Relaxed structures from a DFT study of the reaction SiH2Cl* → SiH2* + Cl* (decomposition of an adsorbed fragment; the group's Cl moves to a surface Si atom that is three or more bonds from its site, and its Si atom bonds to a surface Si atom that is two bonds from its site) at the two atoms of one dimer (Si-SiH2Cl and Si-Cl) on otherwise clean Si(001)-2×1

They can include metastable forms and reference structures, such as a clean host or a free molecule. Learned potentials proposed many of the starting structures, and made any amorphous part.

A slab (Cl2H36Si113), relaxed in r2SCAN+rVV10 with the first 64 atoms held:
151
Lattice="15.3748 0 0 0 15.3748 0 0 0 25" pbc="T T F"
H 1.922 0.789 6
H 5.766 0.789 6
H 9.609 0.789 6
H 13.453 0.789 6
H 1.922 3.055 6
H 5.766 3.055 6
H 9.609 3.055 6
H 13.453 3.055 6
H 1.922 4.633 6
H 5.766 4.633 6
H 9.609 4.633 6
H 13.453 4.633 6
H 1.922 6.899 6
H 5.766 6.899 6
H 9.609 6.899 6
H 13.453 6.899 6
H 1.922 8.476 6
H 5.766 8.476 6
H 9.609 8.476 6
H 13.453 8.476 6
H 1.922 10.742 6
H 5.766 10.742 6
H 9.609 10.742 6
H 13.453 10.742 6
H 1.922 12.32 6
H 5.766 12.32 6
H 9.609 12.32 6
H 13.453 12.32 6
H 1.922 14.586 6
H 5.766 14.586 6
H 9.609 14.586 6
H 13.453 14.586 6
Si 1.922 1.922 6.968
Si 5.766 1.922 6.968
Si 9.609 1.922 6.968
Si 13.453 1.922 6.968
Si 1.922 5.766 6.968
Si 5.766 5.766 6.968
Si 9.609 5.766 6.968
Si 13.453 5.766 6.968
Si 1.922 9.609 6.968
Si 5.766 9.609 6.968
Si 9.609 9.609 6.968
Si 13.453 9.609 6.968
Si 1.922 13.453 6.968
Si 5.766 13.453 6.968
Si 9.609 13.453 6.968
Si 13.453 13.453 6.968
Si 0 1.922 8.327
Si 3.844 1.922 8.327
Si 7.687 1.922 8.327
Si 11.531 1.922 8.327
Si 0 5.766 8.327
Si 3.844 5.766 8.327
Si 7.687 5.766 8.327
Si 11.531 5.766 8.327
Si 0 9.609 8.327
Si 3.844 9.609 8.327
Si 7.687 9.609 8.327
Si 11.531 9.609 8.327
Si 0 13.453 8.327
Si 3.844 13.453 8.327
Si 7.687 13.453 8.327
Si 11.531 13.453 8.327
Si 3.866 0.003 9.697
Si 7.63 0.004 9.697
Si 11.529 0.007 9.705
Si 15.309 -0.001 9.683
Si 3.892 3.837 9.676
Si 7.662 3.839 9.674
Si 11.603 3.83 9.663
Si 15.368 3.84 9.683
Si 3.87 7.693 9.671
Si 7.635 7.689 9.675
Si 11.575 7.702 9.664
Si 15.329 7.691 9.673
Si 3.897 11.528 9.694
Si 7.666 11.529 9.695
Si 11.562 11.524 9.703
Si 15.345 11.531 9.691
Si 1.887 0.002 10.943
Si 9.646 3.809 10.898
Si 1.908 7.688 10.927
Si 9.611 7.721 10.898
Si 9.565 0.025 10.998
Si 1.95 3.85 10.96
Si 1.936 11.528 10.956
Si 9.608 11.505 10.997
Si 5.775 3.823 11.117
Si 13.485 3.83 11.12
Si 5.743 7.699 11.121
Si 13.449 7.702 11.121
Si 13.459 11.534 11.148
Si 13.422 15.37 11.146
Si 5.748 0.011 11.168
Si 5.791 11.527 11.154
Si 9.71 5.765 12.106
Si 1.917 1.92 12.28
Si 9.548 1.965 12.331
Si 1.974 5.784 12.268
Si 1.938 9.596 12.26
Si 9.584 9.564 12.333
Si 1.913 13.458 12.278
Si 9.59 13.452 12.297
Si 13.461 1.921 12.549
Si 5.745 5.757 12.472
Si 13.487 5.764 12.491
Si 5.779 1.939 12.589
Si 5.754 9.6 12.567
Si 13.419 9.611 12.553
Si 5.76 13.452 12.564
Si 13.443 13.453 12.568
Si 7.871 5.753 13.469
Si 11.45 5.76 13.68
Si 0.106 1.803 13.824
Si 3.735 2.028 13.812
Si 11.423 1.981 13.79
Si 3.758 5.705 13.8
Si 0.121 5.803 13.752
Si 0.094 9.572 13.763
Si 11.389 9.649 13.83
Si 3.714 9.68 13.788
Si 11.41 13.346 13.827
Si 3.73 13.352 13.813
Si 7.779 13.545 13.834
Si 0.102 13.571 13.822
Si 7.782 1.953 13.92
Si 7.746 9.482 13.892
Si 1.041 3.812 14.544
Si 1.033 11.563 14.54
Si 2.848 0.004 14.556
Si 8.678 11.518 14.592
Si 10.493 15.364 14.564
Si 10.82 7.64 14.932
Si 3.188 7.695 14.948
Si 10.786 3.917 14.976
Si 8.391 4.035 14.987
Si 8.42 7.454 14.994
Si 0.779 7.686 15.005
Si 8.286 0.025 15.24
Si 3.255 3.864 15.243
Si 3.243 11.516 15.246
Si 10.898 11.505 15.237
Si 0.623 -0.001 15.29
H 11.373 3.951 16.346
H 6.175 5.752 16.449
H 0.246 7.676 16.396
Si 7.663 5.747 16.516
Cl 11.61 7.523 16.858
Cl 3.899 7.744 16.904
H 8.084 5.752 17.945

A slab (Cl2H34Si113), relaxed in r2SCAN+rVV10 with the first 64 atoms held:
149
Lattice="15.3748 0 0 0 15.3748 0 0 0 25" pbc="T T F"
H 1.922 0.789 6
H 5.766 0.789 6
H 9.609 0.789 6
H 13.453 0.789 6
H 1.922 3.055 6
H 5.766 3.055 6
H 9.609 3.055 6
H 13.453 3.055 6
H 1.922 4.633 6
H 5.766 4.633 6
H 9.609 4.633 6
H 13.453 4.633 6
H 1.922 6.899 6
H 5.766 6.899 6
H 9.609 6.899 6
H 13.453 6.899 6
H 1.922 8.476 6
H 5.766 8.476 6
H 9.609 8.476 6
H 13.453 8.476 6
H 1.922 10.742 6
H 5.766 10.742 6
H 9.609 10.742 6
H 13.453 10.742 6
H 1.922 12.32 6
H 5.766 12.32 6
H 9.609 12.32 6
H 13.453 12.32 6
H 1.922 14.586 6
H 5.766 14.586 6
H 9.609 14.586 6
H 13.453 14.586 6
Si 1.922 1.922 6.968
Si 5.766 1.922 6.968
Si 9.609 1.922 6.968
Si 13.453 1.922 6.968
Si 1.922 5.766 6.968
Si 5.766 5.766 6.968
Si 9.609 5.766 6.968
Si 13.453 5.766 6.968
Si 1.922 9.609 6.968
Si 5.766 9.609 6.968
Si 9.609 9.609 6.968
Si 13.453 9.609 6.968
Si 1.922 13.453 6.968
Si 5.766 13.453 6.968
Si 9.609 13.453 6.968
Si 13.453 13.453 6.968
Si 0 1.922 8.327
Si 3.844 1.922 8.327
Si 7.687 1.922 8.327
Si 11.531 1.922 8.327
Si 0 5.766 8.327
Si 3.844 5.766 8.327
Si 7.687 5.766 8.327
Si 11.531 5.766 8.327
Si 0 9.609 8.327
Si 3.844 9.609 8.327
Si 7.687 9.609 8.327
Si 11.531 9.609 8.327
Si 0 13.453 8.327
Si 3.844 13.453 8.327
Si 7.687 13.453 8.327
Si 11.531 13.453 8.327
Si 3.869 0.003 9.695
Si 7.631 0.005 9.695
Si 11.528 0.007 9.705
Si 15.31 -0.001 9.682
Si 3.896 3.837 9.675
Si 7.669 3.838 9.677
Si 11.603 3.829 9.664
Si 15.37 3.841 9.684
Si 3.863 7.694 9.674
Si 7.631 7.69 9.673
Si 11.571 7.702 9.664
Si 15.329 7.691 9.674
Si 3.898 11.528 9.693
Si 7.665 11.529 9.693
Si 11.56 11.524 9.702
Si 15.346 11.531 9.692
Si 1.891 0 10.939
Si 9.652 3.806 10.91
Si 1.903 7.689 10.938
Si 9.607 7.722 10.897
Si 9.565 0.027 10.998
Si 1.954 3.851 10.959
Si 1.938 11.528 10.956
Si 9.606 11.506 10.996
Si 5.779 3.821 11.116
Si 13.485 3.829 11.118
Si 5.739 7.702 11.118
Si 13.447 7.703 11.119
Si 13.458 11.535 11.146
Si 13.422 15.369 11.143
Si 5.75 0.011 11.165
Si 5.793 11.529 11.153
Si 9.709 5.768 12.11
Si 1.923 1.918 12.273
Si 9.551 1.964 12.347
Si 1.979 5.783 12.277
Si 1.939 9.597 12.272
Si 9.581 9.565 12.331
Si 1.915 13.458 12.274
Si 9.59 13.453 12.293
Si 13.469 1.92 12.546
Si 5.745 5.758 12.465
Si 13.482 5.764 12.485
Si 13.409 9.611 12.55
Si 5.783 1.936 12.588
Si 5.755 9.603 12.564
Si 5.765 13.453 12.562
Si 13.442 13.454 12.566
Si 7.865 5.757 13.467
Si 11.456 5.769 13.683
Si 0.114 1.802 13.817
Si 3.739 2.028 13.807
Si 11.442 1.973 13.801
Si 3.768 5.703 13.802
Si 0.109 5.798 13.755
Si 0.076 9.575 13.768
Si 3.722 9.682 13.792
Si 11.383 9.652 13.829
Si 11.408 13.349 13.82
Si 3.733 13.351 13.809
Si 0.102 13.569 13.815
Si 7.783 13.554 13.834
Si 7.781 1.944 13.927
Si 7.745 9.484 13.892
Si 2.852 0.003 14.55
Si 1.043 3.812 14.537
Si 1.027 11.559 14.541
Si 8.68 11.522 14.588
Si 10.499 15.365 14.569
Si 10.761 3.913 14.918
Si 10.817 7.645 14.937
Si 0.803 7.685 14.945
Si 3.205 7.694 14.945
Si 8.379 4.033 14.984
Si 8.418 7.455 14.994
Si 3.256 3.862 15.238
Si 3.24 11.518 15.242
Si 10.899 11.511 15.236
Si 8.289 0.023 15.256
Si 0.626 15.372 15.281
H 6.172 5.752 16.429
Si 7.659 5.748 16.511
Cl 11.597 7.539 16.866
Cl 3.911 7.742 16.902
H 8.069 5.753 17.943

A slab (Cl2H34Si113), relaxed in r2SCAN+rVV10 with the first 64 atoms held:
149
Lattice="15.3748 0 0 0 15.3748 0 0 0 25" pbc="T T F"
H 1.922 0.789 6
H 5.766 0.789 6
H 9.609 0.789 6
H 13.453 0.789 6
H 1.922 3.055 6
H 5.766 3.055 6
H 9.609 3.055 6
H 13.453 3.055 6
H 1.922 4.633 6
H 5.766 4.633 6
H 9.609 4.633 6
H 13.453 4.633 6
H 1.922 6.899 6
H 5.766 6.899 6
H 9.609 6.899 6
H 13.453 6.899 6
H 1.922 8.476 6
H 5.766 8.476 6
H 9.609 8.476 6
H 13.453 8.476 6
H 1.922 10.742 6
H 5.766 10.742 6
H 9.609 10.742 6
H 13.453 10.742 6
H 1.922 12.32 6
H 5.766 12.32 6
H 9.609 12.32 6
H 13.453 12.32 6
H 1.922 14.586 6
H 5.766 14.586 6
H 9.609 14.586 6
H 13.453 14.586 6
Si 1.922 1.922 6.968
Si 5.766 1.922 6.968
Si 9.609 1.922 6.968
Si 13.453 1.922 6.968
Si 1.922 5.766 6.968
Si 5.766 5.766 6.968
Si 9.609 5.766 6.968
Si 13.453 5.766 6.968
Si 1.922 9.609 6.968
Si 5.766 9.609 6.968
Si 9.609 9.609 6.968
Si 13.453 9.609 6.968
Si 1.922 13.453 6.968
Si 5.766 13.453 6.968
Si 9.609 13.453 6.968
Si 13.453 13.453 6.968
Si 0 1.922 8.327
Si 3.844 1.922 8.327
Si 7.687 1.922 8.327
Si 11.531 1.922 8.327
Si 0 5.766 8.327
Si 3.844 5.766 8.327
Si 7.687 5.766 8.327
Si 11.531 5.766 8.327
Si 0 9.609 8.327
Si 3.844 9.609 8.327
Si 7.687 9.609 8.327
Si 11.531 9.609 8.327
Si 0 13.453 8.327
Si 3.844 13.453 8.327
Si 7.687 13.453 8.327
Si 11.531 13.453 8.327
Si 3.876 0.002 9.7
Si 7.648 0.002 9.703
Si 11.546 0.008 9.698
Si 15.317 0.001 9.68
Si 3.886 3.837 9.665
Si 7.656 3.843 9.669
Si 11.596 3.83 9.673
Si 15.351 3.84 9.687
Si 3.871 7.695 9.681
Si 7.646 7.691 9.682
Si 11.587 7.699 9.659
Si 15.337 7.689 9.671
Si 3.896 11.528 9.684
Si 7.65 11.527 9.688
Si 11.548 11.524 9.71
Si 15.338 11.532 9.693
Si 1.895 0 10.942
Si 1.946 3.842 10.941
Si 9.628 3.813 10.902
Si 1.907 7.687 10.941
Si 9.634 7.715 10.901
Si 1.938 11.532 10.941
Si 9.595 0.023 10.998
Si 9.579 11.505 10.996
Si 13.435 0.005 11.14
Si 5.765 3.83 11.102
Si 13.473 3.831 11.145
Si 5.748 7.711 11.132
Si 13.459 7.691 11.113
Si 5.765 0.003 11.171
Si 5.777 11.522 11.15
Si 13.449 11.536 11.155
Si 9.716 5.765 12.122
Si 1.91 1.922 12.27
Si 9.583 1.965 12.331
Si 1.945 5.764 12.267
Si 1.916 9.609 12.267
Si 9.541 9.562 12.326
Si 1.914 13.452 12.27
Si 9.59 13.45 12.299
Si 5.744 5.758 12.464
Si 13.502 5.774 12.514
Si 13.462 9.596 12.538
Si 5.755 1.947 12.567
Si 13.433 1.915 12.569
Si 5.773 9.609 12.588
Si 5.761 13.441 12.565
Si 13.44 13.465 12.562
Si 7.864 5.77 13.472
Si 11.462 5.766 13.704
Si 0.096 1.811 13.809
Si 11.39 1.879 13.822
Si 3.723 2.039 13.804
Si 3.764 5.658 13.801
Si 0.13 5.872 13.794
Si 0.106 9.491 13.806
Si 11.422 9.555 13.772
Si 3.729 9.723 13.802
Si 3.727 13.342 13.807
Si 7.78 13.346 13.835
Si 0.098 13.562 13.806
Si 11.411 13.562 13.829
Si 7.747 2.053 13.894
Si 7.775 9.594 13.917
Si 2.854 0.002 14.539
Si 0.99 3.838 14.54
Si 2.863 7.686 14.53
Si 0.974 11.528 14.538
Si 8.668 0.009 14.589
Si 10.5 11.544 14.562
Si 10.827 3.877 14.946
Si 8.429 4.077 14.997
Si 8.36 7.499 14.979
Si 10.755 7.628 14.955
Si 10.886 0.028 15.233
Si 0.632 -0.001 15.263
Si 3.218 3.851 15.265
Si 0.641 7.677 15.264
Si 3.196 11.53 15.265
Si 8.296 11.505 15.252
H 6.183 5.748 16.464
Si 7.674 5.779 16.522
Cl 11.595 3.91 16.879
Cl 11.52 7.654 16.886
H 8.096 5.785 17.95

A slab (Cl2H34Si113), relaxed in r2SCAN+rVV10 with the first 64 atoms held:
149
Lattice="15.3748 0 0 0 15.3748 0 0 0 25" pbc="T T F"
H 1.922 0.789 6
H 5.766 0.789 6
H 9.609 0.789 6
H 13.453 0.789 6
H 1.922 3.055 6
H 5.766 3.055 6
H 9.609 3.055 6
H 13.453 3.055 6
H 1.922 4.633 6
H 5.766 4.633 6
H 9.609 4.633 6
H 13.453 4.633 6
H 1.922 6.899 6
H 5.766 6.899 6
H 9.609 6.899 6
H 13.453 6.899 6
H 1.922 8.476 6
H 5.766 8.476 6
H 9.609 8.476 6
H 13.453 8.476 6
H 1.922 10.742 6
H 5.766 10.742 6
H 9.609 10.742 6
H 13.453 10.742 6
H 1.922 12.32 6
H 5.766 12.32 6
H 9.609 12.32 6
H 13.453 12.32 6
H 1.922 14.586 6
H 5.766 14.586 6
H 9.609 14.586 6
H 13.453 14.586 6
Si 1.922 1.922 6.968
Si 5.766 1.922 6.968
Si 9.609 1.922 6.968
Si 13.453 1.922 6.968
Si 1.922 5.766 6.968
Si 5.766 5.766 6.968
Si 9.609 5.766 6.968
Si 13.453 5.766 6.968
Si 1.922 9.609 6.968
Si 5.766 9.609 6.968
Si 9.609 9.609 6.968
Si 13.453 9.609 6.968
Si 1.922 13.453 6.968
Si 5.766 13.453 6.968
Si 9.609 13.453 6.968
Si 13.453 13.453 6.968
Si 0 1.922 8.327
Si 3.844 1.922 8.327
Si 7.687 1.922 8.327
Si 11.531 1.922 8.327
Si 0 5.766 8.327
Si 3.844 5.766 8.327
Si 7.687 5.766 8.327
Si 11.531 5.766 8.327
Si 0 9.609 8.327
Si 3.844 9.609 8.327
Si 7.687 9.609 8.327
Si 11.531 9.609 8.327
Si 0 13.453 8.327
Si 3.844 13.453 8.327
Si 7.687 13.453 8.327
Si 11.531 13.453 8.327
Si 3.88 -0.001 9.69
Si 15.333 0.001 9.674
Si 3.883 3.848 9.688
Si 7.64 3.848 9.692
Si 11.55 3.85 9.715
Si 15.343 3.843 9.695
Si 3.859 7.679 9.683
Si 7.629 7.683 9.68
Si 11.592 7.676 9.659
Si 15.346 7.685 9.667
Si 3.871 11.537 9.666
Si 7.638 11.535 9.667
Si 11.6 11.546 9.673
Si 15.361 11.538 9.685
Si 7.655 15.363 9.712
Si 11.561 15.364 9.698
Si 1.908 0.005 10.937
Si 9.627 7.626 10.882
Si 9.62 11.55 10.886
Si 1.931 3.857 10.958
Si 9.575 3.859 10.996
Si 1.901 7.687 10.954
Si 1.94 11.518 10.96
Si 9.618 15.335 11.008
Si 13.453 0.012 11.133
Si 5.737 7.664 11.135
Si 13.468 7.68 11.107
Si 5.748 11.539 11.103
Si 13.481 11.548 11.137
Si 5.763 0.006 11.164
Si 5.765 3.866 11.153
Si 13.453 3.852 11.157
Si 9.666 9.588 12.083
Si 1.914 1.92 12.265
Si 9.592 1.91 12.304
Si 1.919 5.771 12.286
Si 9.54 5.801 12.341
Si 1.946 9.603 12.288
Si 1.915 13.459 12.257
Si 9.574 13.364 12.362
Si 13.487 5.787 12.55
Si 5.686 9.615 12.472
Si 13.552 9.604 12.492
Si 5.72 13.436 12.548
Si 5.74 1.942 12.558
Si 13.466 1.922 12.561
Si 5.733 5.773 12.6
Si 13.49 13.474 12.551
Si 7.817 9.604 13.449
Si 11.48 9.588 13.611
Si 0.118 1.824 13.811
Si 11.427 1.857 13.809
Si 3.719 2.047 13.813
Si 7.76 2.046 13.826
Si 3.687 5.729 13.81
Si 0.117 5.914 13.836
Si 11.438 5.854 13.779
Si 0.142 9.47 13.83
Si 3.717 9.644 13.818
Si 3.709 13.342 13.807
Si 0.131 13.564 13.815
Si 7.75 5.79 13.907
Si 7.703 13.352 13.88
Si 11.481 13.6 13.854
Si 2.856 0.01 14.542
Si 0.986 3.872 14.528
Si 1.001 11.513 14.525
Si 10.67 11.554 14.515
Si 8.633 0.016 14.581
Si 10.505 3.868 14.562
Si 10.73 7.792 14.937
Si 3.068 7.684 14.983
Si 8.339 7.888 14.965
Si 8.362 11.327 14.971
Si 10.865 0.04 15.235
Si 3.202 3.877 15.233
Si 8.299 3.884 15.24
Si 3.22 11.507 15.229
Si 0.635 0.008 15.27
Si 0.645 7.693 15.335
Si 7.714 9.603 16.526
H 6.229 9.704 16.526
Cl 4.01 7.646 16.856
Cl 11.513 7.9 16.859
H 8.224 9.628 17.923

A slab (Cl2H34Si113), relaxed in r2SCAN+rVV10 with the first 64 atoms held:
149
Lattice="15.3748 0 0 0 15.3748 0 0 0 25" pbc="T T F"
H 1.922 0.789 6
H 5.766 0.789 6
H 9.609 0.789 6
H 13.453 0.789 6
H 1.922 3.055 6
H 5.766 3.055 6
H 9.609 3.055 6
H 13.453 3.055 6
H 1.922 4.633 6
H 5.766 4.633 6
H 9.609 4.633 6
H 13.453 4.633 6
H 1.922 6.899 6
H 5.766 6.899 6
H 9.609 6.899 6
H 13.453 6.899 6
H 1.922 8.476 6
H 5.766 8.476 6
H 9.609 8.476 6
H 13.453 8.476 6
H 1.922 10.742 6
H 5.766 10.742 6
H 9.609 10.742 6
H 13.453 10.742 6
H 1.922 12.32 6
H 5.766 12.32 6
H 9.609 12.32 6
H 13.453 12.32 6
H 1.922 14.586 6
H 5.766 14.586 6
H 9.609 14.586 6
H 13.453 14.586 6
Si 1.922 1.922 6.968
Si 5.766 1.922 6.968
Si 9.609 1.922 6.968
Si 13.453 1.922 6.968
Si 1.922 5.766 6.968
Si 5.766 5.766 6.968
Si 9.609 5.766 6.968
Si 13.453 5.766 6.968
Si 1.922 9.609 6.968
Si 5.766 9.609 6.968
Si 9.609 9.609 6.968
Si 13.453 9.609 6.968
Si 1.922 13.453 6.968
Si 5.766 13.453 6.968
Si 9.609 13.453 6.968
Si 13.453 13.453 6.968
Si 0 1.922 8.327
Si 3.844 1.922 8.327
Si 7.687 1.922 8.327
Si 11.531 1.922 8.327
Si 0 5.766 8.327
Si 3.844 5.766 8.327
Si 7.687 5.766 8.327
Si 11.531 5.766 8.327
Si 0 9.609 8.327
Si 3.844 9.609 8.327
Si 7.687 9.609 8.327
Si 11.531 9.609 8.327
Si 0 13.453 8.327
Si 3.844 13.453 8.327
Si 7.687 13.453 8.327
Si 11.531 13.453 8.327
Si 3.867 0.003 9.697
Si 7.628 0.004 9.696
Si 11.527 0.007 9.702
Si 15.309 -0.001 9.681
Si 3.899 3.835 9.67
Si 7.666 3.841 9.675
Si 11.607 3.832 9.666
Si 15.366 3.841 9.681
Si 3.858 7.694 9.678
Si 7.634 7.688 9.676
Si 11.575 7.701 9.665
Si 15.324 7.691 9.676
Si 3.905 11.529 9.689
Si 7.668 11.529 9.695
Si 11.566 11.523 9.705
Si 15.346 11.531 9.69
Si 1.956 3.842 10.942
Si 9.649 3.816 10.9
Si 1.897 7.688 10.943
Si 9.612 7.719 10.901
Si 1.944 11.531 10.941
Si 1.888 15.372 10.941
Si 9.563 0.028 10.996
Si 9.61 11.51 10.995
Si 5.777 3.82 11.117
Si 13.488 3.84 11.128
Si 5.736 7.703 11.12
Si 13.445 7.699 11.128
Si 13.42 15.37 11.138
Si 5.748 0.009 11.168
Si 5.794 11.529 11.157
Si 13.465 11.526 11.153
Si 9.715 5.767 12.12
Si 1.914 1.92 12.268
Si 9.54 1.971 12.326
Si 1.944 5.765 12.269
Si 1.909 9.61 12.271
Si 9.585 9.568 12.327
Si 1.91 13.451 12.27
Si 9.59 13.457 12.299
Si 13.46 1.921 12.537
Si 5.744 5.76 12.466
Si 13.502 5.769 12.512
Si 5.773 1.936 12.589
Si 5.757 9.6 12.57
Si 13.436 9.603 12.565
Si 5.76 13.452 12.569
Si 13.441 13.454 12.558
Si 7.866 5.756 13.473
Si 11.462 5.771 13.7
Si 0.102 1.811 13.809
Si 3.727 2.03 13.805
Si 11.421 1.971 13.772
Si 3.765 5.658 13.802
Si 0.127 5.871 13.797
Si 0.095 9.494 13.811
Si 11.393 9.649 13.816
Si 3.722 9.721 13.804
Si 3.723 13.346 13.809
Si 11.415 13.35 13.824
Si 0.094 13.555 13.808
Si 7.782 13.552 13.839
Si 7.776 1.944 13.919
Si 7.752 9.489 13.895
Si 2.837 0.002 14.54
Si 0.993 3.84 14.539
Si 2.86 7.682 14.532
Si 0.977 11.524 14.542
Si 8.696 11.525 14.588
Si 10.495 15.362 14.565
Si 10.824 7.657 14.944
Si 10.767 3.905 14.951
Si 8.37 4.033 14.985
Si 8.427 7.458 14.993
Si 10.916 11.504 15.229
Si 8.289 0.027 15.251
Si 3.219 3.846 15.261
Si 0.638 7.679 15.264
Si 3.201 11.532 15.269
Si 0.613 15.371 15.268
H 6.186 5.779 16.462
Si 7.678 5.756 16.522
Cl 11.554 3.879 16.874
Cl 11.594 7.629 16.874
H 8.099 5.756 17.95

A slab (Cl2H34Si113), relaxed in r2SCAN+rVV10 with the first 64 atoms held:
149
Lattice="15.3748 0 0 0 15.3748 0 0 0 25" pbc="T T F"
H 1.922 0.789 6
H 5.766 0.789 6
H 9.609 0.789 6
H 13.453 0.789 6
H 1.922 3.055 6
H 5.766 3.055 6
H 9.609 3.055 6
H 13.453 3.055 6
H 1.922 4.633 6
H 5.766 4.633 6
H 9.609 4.633 6
H 13.453 4.633 6
H 1.922 6.899 6
H 5.766 6.899 6
H 9.609 6.899 6
H 13.453 6.899 6
H 1.922 8.476 6
H 5.766 8.476 6
H 9.609 8.476 6
H 13.453 8.476 6
H 1.922 10.742 6
H 5.766 10.742 6
H 9.609 10.742 6
H 13.453 10.742 6
H 1.922 12.32 6
H 5.766 12.32 6
H 9.609 12.32 6
H 13.453 12.32 6
H 1.922 14.586 6
H 5.766 14.586 6
H 9.609 14.586 6
H 13.453 14.586 6
Si 1.922 1.922 6.968
Si 5.766 1.922 6.968
Si 9.609 1.922 6.968
Si 13.453 1.922 6.968
Si 1.922 5.766 6.968
Si 5.766 5.766 6.968
Si 9.609 5.766 6.968
Si 13.453 5.766 6.968
Si 1.922 9.609 6.968
Si 5.766 9.609 6.968
Si 9.609 9.609 6.968
Si 13.453 9.609 6.968
Si 1.922 13.453 6.968
Si 5.766 13.453 6.968
Si 9.609 13.453 6.968
Si 13.453 13.453 6.968
Si 0 1.922 8.327
Si 3.844 1.922 8.327
Si 7.687 1.922 8.327
Si 11.531 1.922 8.327
Si 0 5.766 8.327
Si 3.844 5.766 8.327
Si 7.687 5.766 8.327
Si 11.531 5.766 8.327
Si 0 9.609 8.327
Si 3.844 9.609 8.327
Si 7.687 9.609 8.327
Si 11.531 9.609 8.327
Si 0 13.453 8.327
Si 3.844 13.453 8.327
Si 7.687 13.453 8.327
Si 11.531 13.453 8.327
Si 3.872 0.002 9.686
Si 7.635 0.01 9.701
Si 11.542 0.009 9.703
Si 0.001 3.84 9.679
Si 3.884 3.836 9.671
Si 7.648 3.839 9.672
Si 11.61 3.831 9.665
Si 3.846 7.694 9.679
Si 7.621 7.688 9.676
Si 11.579 7.701 9.668
Si 15.332 7.692 9.673
Si 3.894 11.528 9.691
Si 7.662 11.528 9.7
Si 11.57 11.522 9.709
Si 15.35 11.531 9.693
Si 15.324 15.372 9.676
Si 9.64 3.82 10.885
Si 9.606 7.742 10.892
Si 1.903 15.37 10.935
Si 9.583 0.03 11.002
Si 1.95 3.857 10.962
Si 1.892 7.69 10.956
Si 1.939 11.519 10.957
Si 9.611 11.512 10.998
Si 5.761 3.827 11.117
Si 13.495 3.839 11.118
Si 5.725 7.704 11.121
Si 13.454 7.708 11.122
Si 13.437 15.356 11.133
Si 5.747 0.002 11.159
Si 5.784 11.518 11.158
Si 13.467 11.518 11.158
Si 9.67 5.775 12.097
Si 1.92 1.915 12.256
Si 9.53 1.998 12.346
Si 1.948 5.773 12.29
Si 1.915 9.608 12.287
Si 9.579 9.574 12.345
Si 1.916 13.456 12.263
Si 9.591 13.458 12.312
Si 13.517 1.913 12.517
Si 5.687 5.763 12.472
Si 13.555 5.77 12.49
Si 5.744 1.929 12.571
Si 5.715 9.594 12.579
Si 13.461 9.6 12.579
Si 5.742 13.448 12.558
Si 13.466 13.447 12.564
Si 7.816 5.762 13.457
Si 11.497 5.816 13.632
Si 0.137 1.81 13.813
Si 11.499 1.889 13.785
Si 3.716 2.028 13.805
Si 3.72 5.736 13.819
Si 0.141 5.906 13.831
Si 0.111 9.469 13.836
Si 3.682 9.65 13.81
Si 11.406 9.63 13.821
Si 3.719 13.337 13.812
Si 11.433 13.331 13.827
Si 0.121 13.548 13.81
Si 7.763 13.54 13.825
Si 7.736 1.913 13.908
Si 7.72 9.481 13.886
Si 0.999 3.865 14.525
Si 10.591 3.877 14.493
Si 0.996 11.502 14.53
Si 2.845 15.369 14.545
Si 8.662 11.51 14.585
Si 10.454 15.32 14.552
Si 10.792 7.636 14.942
Si 8.285 4.01 14.971
Si 8.402 7.452 14.979
Si 3.067 7.695 14.983
Si 3.22 3.868 15.218
Si 3.214 11.505 15.236
Si 10.883 11.489 15.213
Si 8.256 0.012 15.252
Si 0.643 7.687 15.329
Si 0.622 15.365 15.275
H 6.222 5.717 16.528
Si 7.71 5.761 16.531
Cl 11.546 7.475 16.872
Cl 4.003 7.739 16.859
H 8.214 5.728 17.931
